Relaxed structures: Cmce LaOS(110) on P63mc InN(10-10)

1 cell of LaOS(110) on 2 of InN(10-10), with [001] along [0001]; the film is strained by −2.1% and −3.4% in the plane and +2.6% along its normal. The learned potential PET-MAD placed the film on the substrate, for up to three pairs of terminations. DFT then relaxed up to 6 Å on each side of the interface, with the rest of the substrate held and the rest of the film rigid, and the same atoms of each slab alone.

The interface (32 In, 14 La, 32 N, 14 O and 14 S atoms), relaxed in r2SCAN+rVV10:
106
Lattice="0 5.723 0 -7.0808 0 0 0 0 56" pbc="T T F"
N -5.312 3.538 6.662
N -1.771 3.538 6.662
In -5.313 5.551 6.951
In -1.772 5.551 6.951
In -3.541 2.881 7.593
In 0 2.881 7.593
N -3.542 0.724 7.677
N -0.002 0.724 7.677
N -3.541 3.559 9.71
N -0.001 3.559 9.71
In -3.542 5.714 9.778
In -0.001 5.714 9.778
N -5.312 0.715 10.738
N -1.772 0.715 10.738
In -5.311 2.888 10.728
In -1.771 2.888 10.728
In -5.311 0.011 12.783
In -1.77 0.011 12.783
N -5.311 3.566 12.783
N -1.77 3.566 12.783
N -3.54 0.705 13.805
N 0 0.705 13.805
In -3.54 2.872 13.805
In 0 2.872 13.805
In -3.54 0.011 15.849
In 0 0.011 15.849
N -3.54 3.566 15.849
N 0 3.566 15.849
N -5.311 0.705 16.872
N -1.77 0.705 16.872
In -5.311 2.872 16.872
In -1.77 2.872 16.872
In -5.311 0.011 18.916
In -1.77 0.011 18.916
N -5.311 3.566 18.916
N -1.77 3.566 18.916
N -3.54 0.705 19.938
N 0 0.705 19.938
In -3.54 2.872 19.938
In 0 2.872 19.938
In -3.54 0.011 21.982
In 0 0.011 21.982
N -3.54 3.566 21.982
N 0 3.566 21.982
N -5.311 0.705 23.004
N -1.77 0.705 23.004
In -5.311 2.872 23.004
In -1.77 2.872 23.004
In -5.355 0.002 25.04
In -1.72 0.011 25.032
N -1.756 3.571 25.039
N -5.323 3.551 25.078
N -3.536 0.73 25.919
N -7.079 0.679 26.138
In -3.51 2.885 26.065
In -0.03 2.852 26.109
In -3.508 0.007 27.891
N -0.048 3.525 28.168
N -3.461 3.558 28.159
In -0.013 5.704 28.253
In -5.289 2.692 28.899
N -5.201 0.58 29.127
N -1.86 0.671 29.143
In -1.734 2.816 29.358
La -3.401 5.557 30.967
S -5.644 3.468 31.26
O -1.947 3.773 31.326
O -1.917 0.943 32.212
S -5.065 1.922 32.519
La -0.113 5.534 32.731
La -2.253 2.648 33.61
S -4.383 4.841 33.877
O -0.598 4.129 34.48
O -0.521 1.258 34.633
S -3.822 0.559 35.278
La -5.988 2.705 35.486
La -1.054 5.565 36.432
S -3.195 3.429 36.644
O -6.49 4.126 37.313
O -6.452 1.273 37.373
S -2.67 1.966 38.037
La -4.807 5.555 38.253
La -6.948 2.684 39.204
S -2.056 4.812 39.444
O -5.26 1.265 40.147
O -5.305 4.135 40.087
S -1.426 0.579 40.788
La -3.615 2.713 41.028
La -5.756 5.565 41.979
S -0.815 3.429 42.191
O -4.073 1.273 42.921
O -4.111 4.126 42.861
S -0.29 1.966 43.585
La -2.428 5.555 43.8
La -4.579 2.696 44.741
S -6.726 4.813 44.966
O -2.972 4.159 45.614
O -2.919 1.276 45.675
S -6.156 0.555 46.358
La -1.266 2.725 46.57
La -3.396 5.629 47.508
S -5.476 3.319 47.867
O -1.711 4.233 48.244
O -1.613 1.213 48.319
La -0.167 5.542 49.028
S -5.112 1.921 49.404

The strained slab of Cmce LaOS(110) alone (14 La, 14 O and 14 S atoms), relaxed in r2SCAN+rVV10:
42
Lattice="0 5.723 0 -7.0808 0 0 0 0 32" pbc="T T F"
S -5.466 3.529 6.686
La -3.289 5.581 7.044
O -1.839 4.196 7.785
O -1.756 1.171 7.851
S -5.089 2.099 8.188
La -0.076 5.506 8.615
La -2.206 2.681 9.53
S -4.38 4.844 9.746
O -0.559 4.136 10.45
O -0.505 1.25 10.506
S -3.835 0.581 11.132
La -5.979 2.719 11.374
La -1.044 5.578 12.324
S -3.184 3.442 12.536
O -6.479 4.139 13.206
O -6.441 1.286 13.266
S -2.659 1.979 13.93
La -4.796 5.568 14.146
La -6.937 2.697 15.096
S -2.045 4.825 15.337
O -5.25 1.278 16.04
O -5.294 4.147 15.98
S -1.415 0.592 16.681
La -3.605 2.726 16.92
La -5.745 5.578 17.872
S -0.804 3.442 18.084
O -4.062 1.286 18.813
O -4.1 4.139 18.753
S -0.279 1.979 19.477
La -2.417 5.568 19.693
La -4.569 2.709 20.634
S -6.715 4.826 20.859
O -2.961 4.172 21.507
O -2.908 1.289 21.567
S -6.145 0.568 22.251
La -1.255 2.738 22.462
La -3.385 5.641 23.401
S -5.466 3.332 23.759
O -1.7 4.246 24.137
O -1.602 1.226 24.211
La -0.156 5.555 24.921
S -5.101 1.934 25.297
